Relaxed structures: Cmcm HfGe2(010) on Pmmn Cu3Al(001)

6 cells of HfGe2(010) on 4 of Cu3Al(001), with [20-1] along [100]; the film is strained by +4.2% and −3.5% in the plane and −0.1% along its normal. The learned potential PET-MAD placed the film on the substrate, for up to three pairs of terminations. DFT then relaxed up to 6 Å on each side of the interface, with the rest of the substrate held and the rest of the film rigid, and the same atoms of each slab alone.

The interface (24 Al, 72 Cu, 48 Ge and 24 Hf atoms), relaxed in r2SCAN+rVV10:
168
Lattice="-8.3503 0 0 -4.1751 -10.1922 0 0 0 40.32" pbc="T T F"
Cu -10.44 -8.928 7.018
Cu -6.264 -8.928 7.018
Cu -10.44 -6.362 7.017
Cu -6.265 -6.362 7.017
Cu -6.264 -3.832 7.018
Cu -2.089 -3.832 7.018
Cu -6.265 -1.266 7.017
Cu -2.089 -1.266 7.017
Al -8.351 -7.644 7.539
Al -4.176 -7.644 7.539
Al -8.351 -2.547 7.539
Al -4.176 -2.547 7.539
Cu -8.35 -5.098 7.619
Cu -4.175 -5.098 7.619
Cu -4.175 -0.002 7.619
Cu 0 -0.002 7.619
Cu -10.438 -7.645 9.175
Cu -6.263 -7.645 9.175
Al -10.436 -5.096 9.161
Al -6.261 -5.096 9.161
Cu -6.263 -2.549 9.175
Cu -2.087 -2.549 9.175
Al -6.261 0 9.161
Al -2.086 0 9.161
Cu -8.35 -8.911 9.866
Cu -4.175 -8.911 9.866
Cu -8.351 -6.378 9.867
Cu -4.176 -6.378 9.867
Cu -8.35 -3.815 9.866
Cu -4.175 -3.815 9.866
Cu -8.351 -1.282 9.867
Cu -4.176 -1.282 9.867
Cu -10.438 -8.916 11.346
Cu -6.263 -8.916 11.346
Cu -10.438 -6.373 11.345
Cu -6.263 -6.373 11.345
Cu -6.263 -3.82 11.346
Cu -2.087 -3.82 11.346
Cu -6.263 -1.277 11.345
Cu -2.088 -1.277 11.345
Al -8.35 -7.644 12.087
Al -4.175 -7.644 12.087
Cu -8.35 -5.096 12.075
Cu -4.175 -5.096 12.075
Al -8.35 -2.548 12.087
Al -4.175 -2.548 12.087
Cu -4.175 0 12.075
Cu 0 0 12.075
Al -6.263 -5.096 13.541
Al -2.088 -5.096 13.541
Al -6.263 0 13.541
Al -2.088 0 13.541
Cu -10.438 -7.644 13.553
Cu -6.263 -7.644 13.553
Cu -6.263 -2.548 13.553
Cu -2.088 -2.548 13.553
Cu -8.337 -8.923 14.316
Cu -4.168 -8.901 14.293
Cu -8.357 -6.387 14.291
Cu -4.189 -6.365 14.316
Cu -8.365 -3.838 14.281
Cu -4.164 -3.833 14.323
Cu -8.336 -1.257 14.282
Cu -4.187 -1.262 14.323
Cu -10.406 -8.896 15.766
Cu -6.26 -8.91 15.762
Cu -10.47 -6.391 15.765
Cu -6.265 -6.375 15.762
Cu -6.269 -3.826 15.781
Cu -2.102 -3.821 15.837
Cu -6.249 -1.273 15.839
Cu -2.081 -1.267 15.779
Cu -4.164 -10.164 16.445
Cu -8.361 -5.124 16.442
Al -8.35 -2.547 16.401
Cu -8.287 -10.181 16.522
Cu -4.239 -5.104 16.522
Al -4.176 -2.547 16.54
Al -4.139 -7.687 16.569
Al -8.386 -7.598 16.567
Cu -6.263 -7.64 17.938
Al -10.407 -10.088 17.968
Al -10.471 -5.198 17.963
Al -6.147 -10.105 18.121
Al -6.378 -5.176 18.122
Cu -6.209 -2.685 18.104
Cu -2.141 -2.405 18.097
Cu -10.438 -7.642 18.237
Cu -8.486 -3.817 18.496
Cu -8.219 -1.281 18.501
Cu -8.236 -8.87 18.684
Cu -4.288 -6.412 18.687
Cu -4.103 -3.882 18.727
Cu -4.243 -1.205 18.727
Cu -4.112 -8.914 18.975
Cu -8.415 -6.37 18.976
Ge -1.757 -3.41 20.435
Ge -6.586 -1.655 20.438
Hf -6.262 -7.634 20.649
Ge -7.378 -10.167 20.83
Hf -9.831 -9.306 20.776
Hf -2.689 -5.952 20.776
Ge -5.146 -5.099 20.824
Hf -7.584 -4.165 20.935
Hf -0.76 -0.898 20.943
Hf -4.173 -2.538 21.077
Ge -3.894 -8.501 21.426
Ge -8.626 -6.756 21.429
Ge -7.958 -8.556 23.03
Ge -4.564 -6.702 23.028
Ge -9.441 -4.972 22.976
Ge -5.934 -3.392 23.019
Ge -2.413 -1.675 23.021
Ge -7.255 -0.09 22.978
Hf -5.521 -9.311 23.839
Hf -10.436 -7.627 23.816
Hf -7.001 -5.945 23.839
Hf -3.502 -4.237 23.847
Hf -8.348 -2.532 23.843
Hf -4.845 -0.828 23.847
Ge -7.304 -10.175 25.964
Ge -9.741 -9.328 25.986
Ge -3.825 -8.477 25.964
Ge -6.262 -7.63 25.986
Ge -8.696 -6.778 25.964
Ge -2.783 -5.931 25.986
Ge -5.217 -5.079 25.964
Ge -7.654 -4.232 25.986
Ge -1.738 -3.381 25.964
Ge -4.174 -2.533 25.986
Ge -6.609 -1.682 25.964
Ge -0.695 -0.835 25.986
Hf -11.48 -10.174 28.124
Hf -8 -8.476 28.124
Hf -4.521 -6.777 28.124
Hf -9.392 -5.078 28.124
Hf -5.913 -3.38 28.124
Hf -2.433 -1.681 28.124
Ge -5.565 -9.326 28.819
Ge -10.436 -7.627 28.819
Ge -6.957 -5.928 28.819
Ge -3.478 -4.23 28.819
Ge -8.349 -2.531 28.819
Ge -4.869 -0.832 28.819
Ge -9.742 -9.327 30.702
Ge -6.263 -7.628 30.702
Ge -2.783 -5.93 30.702
Ge -7.654 -4.231 30.702
Ge -4.175 -2.532 30.702
Ge -0.696 -0.834 30.702
Hf -7.306 -10.177 31.072
Hf -3.827 -8.478 31.072
Hf -8.698 -6.779 31.072
Hf -5.218 -5.08 31.072
Hf -1.739 -3.382 31.072
Hf -6.61 -1.683 31.072
Ge -11.482 -10.168 33.366
Ge -5.57 -9.327 33.357
Ge -8.003 -8.47 33.366
Ge -10.441 -7.628 33.357
Ge -4.524 -6.771 33.366
Ge -6.962 -5.93 33.357
Ge -9.395 -5.072 33.366
Ge -3.483 -4.231 33.357
Ge -5.916 -3.374 33.366
Ge -8.354 -2.532 33.357
Ge -2.436 -1.675 33.366
Ge -4.875 -0.834 33.357

The strained slab of Cmcm HfGe2(010) alone (48 Ge and 24 Hf atoms), relaxed in r2SCAN+rVV10:
72
Lattice="-8.3503 0 0 -4.1751 -10.1922 0 0 0 25.6" pbc="T T F"
Ge -7.304 -10.175 6.411
Ge -3.825 -8.476 6.421
Ge -8.696 -6.777 6.414
Ge -5.216 -5.079 6.41
Ge -1.737 -3.38 6.421
Ge -6.609 -1.681 6.417
Hf -9.739 -9.325 6.621
Hf -6.261 -7.626 6.621
Hf -2.781 -5.927 6.622
Hf -7.652 -4.23 6.621
Hf -4.173 -2.53 6.621
Hf -0.694 -0.831 6.622
Ge -11.48 -10.171 8.64
Ge -8.001 -8.472 8.639
Ge -4.522 -6.772 8.639
Ge -9.393 -5.075 8.64
Ge -5.913 -3.377 8.639
Ge -2.434 -1.676 8.64
Hf -5.565 -9.321 9.472
Hf -10.437 -7.623 9.472
Hf -6.957 -5.924 9.472
Hf -3.477 -4.225 9.472
Hf -8.349 -2.527 9.472
Hf -4.87 -0.828 9.472
Ge -7.305 -10.17 11.606
Ge -9.742 -9.322 11.628
Ge -3.826 -8.471 11.606
Ge -6.263 -7.624 11.628
Ge -8.697 -6.772 11.606
Ge -2.784 -5.925 11.628
Ge -5.218 -5.074 11.606
Ge -7.654 -4.226 11.628
Ge -1.738 -3.375 11.606
Ge -4.175 -2.527 11.628
Ge -6.609 -1.676 11.606
Ge -0.696 -0.829 11.628
Hf -11.48 -10.168 13.766
Hf -8.001 -8.47 13.766
Hf -4.522 -6.771 13.766
Hf -9.393 -5.072 13.766
Hf -5.913 -3.374 13.766
Hf -2.434 -1.675 13.766
Ge -5.566 -9.32 14.461
Ge -10.437 -7.621 14.461
Ge -6.958 -5.922 14.461
Ge -3.478 -4.224 14.461
Ge -8.349 -2.525 14.461
Ge -4.87 -0.826 14.461
Ge -9.743 -9.321 16.344
Ge -6.263 -7.622 16.344
Ge -2.784 -5.924 16.344
Ge -7.655 -4.225 16.344
Ge -4.176 -2.526 16.344
Ge -0.697 -0.828 16.344
Hf -7.307 -10.171 16.715
Hf -3.828 -8.472 16.715
Hf -8.699 -6.773 16.715
Hf -5.219 -5.074 16.715
Hf -1.74 -3.376 16.715
Hf -6.611 -1.677 16.715
Ge -11.483 -10.162 19.009
Ge -5.571 -9.321 18.999
Ge -8.004 -8.464 19.009
Ge -10.442 -7.623 18.999
Ge -4.525 -6.765 19.009
Ge -6.963 -5.924 18.999
Ge -9.396 -5.066 19.009
Ge -3.483 -4.225 18.999
Ge -5.917 -3.368 19.009
Ge -8.355 -2.526 18.999
Ge -2.437 -1.669 19.009
Ge -4.875 -0.828 18.999

The interface (24 Al, 72 Cu, 48 Ge and 24 Hf atoms), relaxed in r2SCAN+rVV10:
168
Lattice="-8.3503 0 0 -4.1751 -10.1922 0 0 0 40.32" pbc="T T F"
Cu -10.436 -7.647 7.03
Cu -6.261 -7.647 7.03
Al -6.263 -5.098 6.985
Al -2.088 -5.098 6.985
Cu -6.261 -2.551 7.03
Cu -2.086 -2.551 7.03
Al -6.263 -0.002 6.985
Al -2.088 -0.002 6.985
Cu -8.35 -8.917 7.63
Cu -4.175 -8.917 7.63
Cu -8.349 -6.378 7.631
Cu -4.174 -6.378 7.631
Cu -8.35 -3.821 7.63
Cu -4.175 -3.821 7.63
Cu -8.349 -1.282 7.631
Cu -4.174 -1.282 7.631
Cu -10.439 -8.919 9.176
Cu -6.264 -8.919 9.176
Cu -10.437 -6.372 9.176
Cu -6.262 -6.372 9.176
Cu -6.264 -3.823 9.176
Cu -2.089 -3.823 9.176
Cu -6.262 -1.275 9.176
Cu -2.087 -1.275 9.176
Al -8.351 -7.644 9.885
Al -4.176 -7.644 9.885
Cu -8.351 -5.097 9.862
Cu -4.176 -5.097 9.862
Al -8.351 -2.548 9.885
Al -4.176 -2.548 9.885
Cu -4.176 -0.001 9.862
Cu 0 -0.001 9.862
Cu -10.438 -7.646 11.367
Cu -6.263 -7.646 11.367
Al -6.263 -5.096 11.37
Al -2.088 -5.096 11.37
Cu -6.263 -2.55 11.367
Cu -2.087 -2.55 11.367
Al -6.263 0 11.37
Al -2.088 0 11.37
Cu -8.35 -8.922 12.102
Cu -4.175 -8.922 12.102
Cu -8.35 -6.366 12.102
Cu -4.175 -6.366 12.102
Cu -8.35 -3.826 12.102
Cu -4.175 -3.826 12.102
Cu -8.35 -1.27 12.102
Cu -4.175 -1.27 12.102
Cu -10.438 -8.914 13.551
Cu -6.263 -8.914 13.551
Cu -10.438 -6.374 13.551
Cu -6.263 -6.374 13.551
Cu -6.263 -3.818 13.551
Cu -2.088 -3.818 13.551
Cu -6.263 -1.278 13.551
Cu -2.088 -1.278 13.551
Cu -4.185 -10.187 14.293
Al -8.367 -7.657 14.309
Al -4.157 -7.636 14.318
Cu -8.335 -5.097 14.289
Cu -4.169 -5.086 14.303
Al -8.347 -2.542 14.282
Al -4.172 -2.545 14.314
Cu -4.18 -0.011 14.294
Cu -6.26 -7.653 15.828
Al -10.413 -5.087 15.804
Al -6.236 -5.076 15.811
Cu -2.095 -2.558 15.778
Cu -6.234 -2.536 15.789
Al -6.281 -0.013 15.803
Al -2.102 -0.025 15.792
Cu -10.436 -7.645 15.901
Cu -8.32 -6.34 16.448
Cu -8.365 -8.951 16.506
Cu -4.21 -8.954 16.483
Cu -4.144 -6.349 16.52
Cu -8.337 -3.775 16.472
Cu -8.345 -1.316 16.496
Cu -4.102 -3.832 16.55
Cu -4.225 -1.244 16.559
Cu -6.188 -3.744 17.982
Cu -2.123 -1.341 17.957
Cu -10.422 -9.026 18.09
Cu -6.373 -8.952 18.103
Cu -6.15 -6.42 18.068
Cu -10.442 -6.247 18.127
Cu -1.999 -3.796 18.148
Cu -6.295 -1.295 18.163
Al -8.405 -7.548 18.538
Cu -8.158 -5.031 18.52
Al -4.083 -7.758 18.59
Cu -0.153 -0.079 18.581
Al -4.13 -2.535 18.672
Cu -4.197 -5.093 18.782
Al -8.316 -2.547 18.867
Cu -4.188 0 18.871
Ge -10.319 -7.557 20.445
Ge -6.88 -5.898 20.538
Ge -5.38 -9.176 20.619
Hf -2.242 -1.528 20.708
Hf -11.272 -10.083 20.786
Hf -9.348 -5.026 20.846
Hf -5.899 -3.339 20.765
Hf -7.842 -8.434 21.101
Hf -4.416 -6.628 21.108
Ge -3.407 -4.07 21.058
Ge -4.698 -0.789 21.297
Ge -8.256 -2.448 21.52
Ge -9.68 -9.206 23.03
Ge -2.605 -5.839 23.022
Ge -7.484 -4.286 22.999
Ge -0.611 -0.611 23.016
Ge -6.138 -7.537 23.067
Ge -4.031 -2.476 23.105
Hf -6.504 -1.609 23.844
Hf -7.231 -10.114 23.863
Hf -3.707 -8.375 23.875
Hf -8.575 -6.703 23.871
Hf -5.047 -4.976 23.866
Hf -1.573 -3.272 23.858
Ge -11.356 -10.09 26.011
Ge -5.44 -9.239 25.989
Ge -7.877 -8.392 26.011
Ge -10.311 -7.54 25.989
Ge -4.397 -6.693 26.011
Ge -6.832 -5.841 25.989
Ge -9.268 -4.994 26.011
Ge -3.352 -4.143 25.989
Ge -5.789 -3.295 26.011
Ge -8.223 -2.444 25.989
Ge -2.31 -1.597 26.011
Ge -4.744 -0.745 25.989
Hf -9.615 -9.238 28.15
Hf -6.135 -7.539 28.15
Hf -2.656 -5.84 28.15
Hf -7.527 -4.142 28.15
Hf -4.048 -2.443 28.15
Hf -0.569 -0.744 28.15
Ge -7.18 -10.088 28.844
Ge -3.7 -8.389 28.844
Ge -8.571 -6.69 28.844
Ge -5.092 -4.992 28.844
Ge -1.613 -3.293 28.844
Ge -6.484 -1.594 28.844
Ge -11.356 -10.089 30.727
Ge -7.877 -8.39 30.727
Ge -4.398 -6.692 30.727
Ge -9.269 -4.993 30.727
Ge -5.79 -3.294 30.727
Ge -2.31 -1.596 30.727
Hf -5.441 -9.24 31.098
Hf -10.312 -7.541 31.098
Hf -6.833 -5.842 31.098
Hf -3.354 -4.144 31.098
Hf -8.225 -2.445 31.098
Hf -4.745 -0.746 31.098
Ge -7.185 -10.089 33.383
Ge -9.618 -9.232 33.392
Ge -3.705 -8.39 33.383
Ge -6.138 -7.533 33.392
Ge -8.576 -6.692 33.383
Ge -2.659 -5.834 33.392
Ge -5.097 -4.993 33.383
Ge -7.53 -4.136 33.392
Ge -1.618 -3.295 33.383
Ge -4.051 -2.437 33.392
Ge -6.489 -1.596 33.383
Ge -0.572 -0.738 33.392

The interface (24 Al, 72 Cu, 48 Ge and 24 Hf atoms), relaxed in r2SCAN+rVV10:
168
Lattice="-8.3503 0 0 -4.1751 -10.1922 0 0 0 40.32" pbc="T T F"
Cu -10.44 -8.928 7.087
Cu -6.264 -8.928 7.087
Cu -10.44 -6.362 7.086
Cu -6.265 -6.362 7.086
Cu -6.264 -3.832 7.087
Cu -2.089 -3.832 7.087
Cu -6.265 -1.266 7.086
Cu -2.089 -1.266 7.086
Al -8.351 -7.644 7.609
Al -4.176 -7.644 7.609
Al -8.351 -2.547 7.609
Al -4.176 -2.547 7.609
Cu -8.35 -5.098 7.688
Cu -4.175 -5.098 7.688
Cu -4.175 -0.002 7.688
Cu 0 -0.002 7.688
Cu -10.438 -7.645 9.244
Cu -6.263 -7.645 9.244
Al -10.436 -5.096 9.23
Al -6.261 -5.096 9.23
Cu -6.263 -2.549 9.244
Cu -2.087 -2.549 9.244
Al -6.261 0 9.23
Al -2.086 0 9.23
Cu -8.35 -8.911 9.935
Cu -4.175 -8.911 9.935
Cu -8.351 -6.378 9.936
Cu -4.176 -6.378 9.936
Cu -8.35 -3.815 9.935
Cu -4.175 -3.815 9.935
Cu -8.351 -1.282 9.936
Cu -4.176 -1.282 9.936
Cu -10.438 -8.916 11.415
Cu -6.263 -8.916 11.415
Cu -10.438 -6.373 11.414
Cu -6.263 -6.373 11.414
Cu -6.263 -3.82 11.415
Cu -2.087 -3.82 11.415
Cu -6.263 -1.277 11.414
Cu -2.088 -1.277 11.414
Cu -8.35 -5.096 12.144
Cu -4.175 -5.096 12.144
Cu -4.175 0 12.144
Cu 0 0 12.144
Al -8.35 -7.644 12.156
Al -4.175 -7.644 12.156
Al -8.35 -2.548 12.156
Al -4.175 -2.548 12.156
Cu -10.438 -7.644 13.622
Cu -6.263 -7.644 13.622
Al -6.263 -5.096 13.61
Al -2.088 -5.096 13.61
Cu -6.263 -2.548 13.622
Cu -2.088 -2.548 13.622
Al -6.263 0 13.61
Al -2.088 0 13.61
Cu -8.357 -8.913 14.367
Cu -4.167 -8.942 14.371
Cu -8.336 -6.357 14.381
Cu -4.188 -6.36 14.373
Cu -8.353 -3.835 14.384
Cu -4.161 -3.828 14.373
Cu -8.351 -1.284 14.368
Cu -4.184 -1.257 14.373
Cu -6.278 -8.917 15.825
Cu -10.425 -6.361 15.837
Cu -6.253 -3.834 15.846
Cu -2.073 -1.289 15.822
Cu -10.429 -8.918 15.871
Cu -6.262 -6.385 15.873
Cu -2.085 -3.812 15.854
Cu -6.284 -1.289 15.852
Al -4.169 -7.662 16.54
Al -8.352 -7.634 16.561
Cu -8.343 -5.087 16.626
Cu -4.155 -5.102 16.553
Al -8.343 -2.583 16.592
Al -4.179 -2.52 16.552
Cu -4.163 -0.001 16.562
Cu -0.029 -0.019 16.555
Cu -6.236 -7.726 18.147
Cu -10.454 -7.585 18.099
Al -6.249 -5.138 18.093
Al -10.401 -5.041 18.114
Cu -6.256 -2.586 18.108
Cu -2.088 -2.51 18.102
Al -6.271 -0.024 18.069
Al -2.111 -0.022 18.069
Cu -4.186 -8.95 18.713
Cu -8.417 -8.939 18.697
Cu -4.148 -6.359 18.689
Cu -4.175 -3.817 18.652
Cu -8.329 -1.26 18.713
Cu -8.294 -6.406 18.78
Cu -4.171 -1.287 18.819
Cu -8.331 -3.82 18.956
Ge -10.715 -7.217 20.564
Ge -6.035 -2.913 20.572
Ge -5.766 -8.836 20.702
Ge -2.594 -1.224 20.748
Ge -11.665 -9.804 20.79
Ge -7.145 -5.43 20.819
Ge -5.019 -0.236 20.819
Ge -8.159 -7.949 20.86
Ge -9.658 -4.707 20.858
Ge -3.644 -3.827 20.94
Ge -8.568 -2.191 20.891
Ge -4.775 -6.353 20.955
Hf -6.794 -1.265 22.912
Hf -7.464 -9.717 22.969
Hf -4.015 -8.081 22.979
Hf -8.885 -6.335 22.972
Hf -5.419 -4.619 22.977
Hf -1.94 -2.923 22.983
Ge -9.917 -8.891 23.609
Ge -6.437 -7.183 23.629
Ge -2.983 -5.506 23.606
Ge -7.853 -3.786 23.604
Ge -4.366 -2.074 23.59
Ge -0.873 -0.404 23.604
Ge -5.753 -8.888 25.41
Ge -10.624 -7.189 25.41
Ge -7.145 -5.491 25.41
Ge -3.666 -3.792 25.41
Ge -8.537 -2.093 25.41
Ge -5.057 -0.395 25.41
Hf -11.668 -9.739 26.107
Hf -8.189 -8.04 26.107
Hf -4.71 -6.341 26.107
Hf -9.581 -4.643 26.107
Hf -6.101 -2.944 26.107
Hf -2.622 -1.245 26.107
Ge -9.93 -8.89 28.245
Ge -6.451 -7.192 28.245
Ge -2.972 -5.493 28.245
Ge -7.843 -3.794 28.245
Ge -4.364 -2.096 28.245
Ge -0.884 -0.397 28.245
Ge -7.496 -9.742 28.267
Ge -4.017 -8.043 28.267
Ge -8.888 -6.344 28.267
Ge -5.409 -4.646 28.267
Ge -1.929 -2.947 28.267
Ge -6.8 -1.248 28.267
Hf -5.755 -8.889 30.37
Hf -10.626 -7.19 30.37
Hf -7.147 -5.492 30.37
Hf -3.667 -3.793 30.37
Hf -8.538 -2.094 30.37
Hf -5.059 -0.396 30.37
Ge -11.669 -9.738 31.154
Ge -8.19 -8.039 31.154
Ge -4.71 -6.34 31.154
Ge -9.581 -4.642 31.154
Ge -6.102 -2.943 31.154
Ge -2.623 -1.244 31.154
Hf -9.928 -8.892 33.104
Hf -6.449 -7.193 33.104
Hf -2.969 -5.494 33.104
Hf -7.84 -3.796 33.104
Hf -4.361 -2.097 33.104
Hf -0.882 -0.398 33.104
Ge -7.492 -9.741 33.278
Ge -4.012 -8.043 33.278
Ge -8.883 -6.344 33.278
Ge -5.404 -4.645 33.278
Ge -1.925 -2.947 33.278
Ge -6.796 -1.248 33.278

The strained slab of Cmcm HfGe2(010) alone (48 Ge and 24 Hf atoms), relaxed in r2SCAN+rVV10:
72
Lattice="-8.3503 0 0 -4.1751 -10.1922 0 0 0 25.6" pbc="T T F"
Ge -11.656 -9.753 6.388
Ge -8.174 -8.062 6.404
Ge -4.699 -6.354 6.409
Ge -9.569 -4.656 6.389
Ge -6.087 -2.966 6.402
Ge -2.611 -1.257 6.411
Ge -5.744 -8.913 6.663
Ge -10.613 -7.212 6.652
Ge -7.13 -5.509 6.659
Ge -3.656 -3.817 6.664
Ge -8.526 -2.117 6.651
Ge -5.042 -0.413 6.659
Hf -7.481 -9.758 8.837
Hf -4.002 -8.06 8.829
Hf -8.872 -6.36 8.826
Hf -5.393 -4.662 8.836
Hf -1.914 -2.963 8.83
Hf -6.785 -1.264 8.826
Ge -9.917 -8.908 9.28
Ge -6.437 -7.21 9.281
Ge -2.957 -5.512 9.28
Ge -7.829 -3.812 9.28
Ge -4.35 -2.114 9.281
Ge -0.87 -0.416 9.28
Ge -5.74 -8.908 11.154
Ge -10.611 -7.209 11.154
Ge -7.132 -5.511 11.154
Ge -3.653 -3.812 11.154
Ge -8.524 -2.113 11.154
Ge -5.045 -0.415 11.154
Hf -11.655 -9.759 11.851
Hf -8.176 -8.06 11.851
Hf -4.697 -6.361 11.851
Hf -9.568 -4.662 11.851
Hf -6.088 -2.964 11.851
Hf -2.609 -1.265 11.851
Ge -7.483 -9.762 14.01
Ge -9.917 -8.91 13.989
Ge -4.004 -8.063 14.01
Ge -6.438 -7.212 13.989
Ge -8.875 -6.364 14.01
Ge -2.959 -5.513 13.989
Ge -5.396 -4.665 14.01
Ge -7.83 -3.814 13.989
Ge -1.916 -2.967 14.01
Ge -4.351 -2.115 13.989
Ge -6.787 -1.268 14.01
Ge -0.871 -0.417 13.989
Hf -5.742 -8.909 16.114
Hf -10.613 -7.21 16.114
Hf -7.134 -5.511 16.114
Hf -3.655 -3.813 16.114
Hf -8.525 -2.114 16.114
Hf -5.046 -0.415 16.114
Ge -11.656 -9.758 16.897
Ge -8.177 -8.059 16.897
Ge -4.697 -6.36 16.897
Ge -9.568 -4.661 16.897
Ge -6.089 -2.963 16.897
Ge -2.61 -1.264 16.897
Hf -9.915 -8.912 18.847
Hf -6.436 -7.213 18.847
Hf -2.956 -5.514 18.847
Hf -7.827 -3.815 18.847
Hf -4.348 -2.117 18.847
Hf -0.869 -0.418 18.847
Ge -7.479 -9.761 19.021
Ge -3.999 -8.062 19.021
Ge -8.87 -6.364 19.021
Ge -5.391 -4.665 19.021
Ge -1.912 -2.966 19.021
Ge -6.783 -1.268 19.021
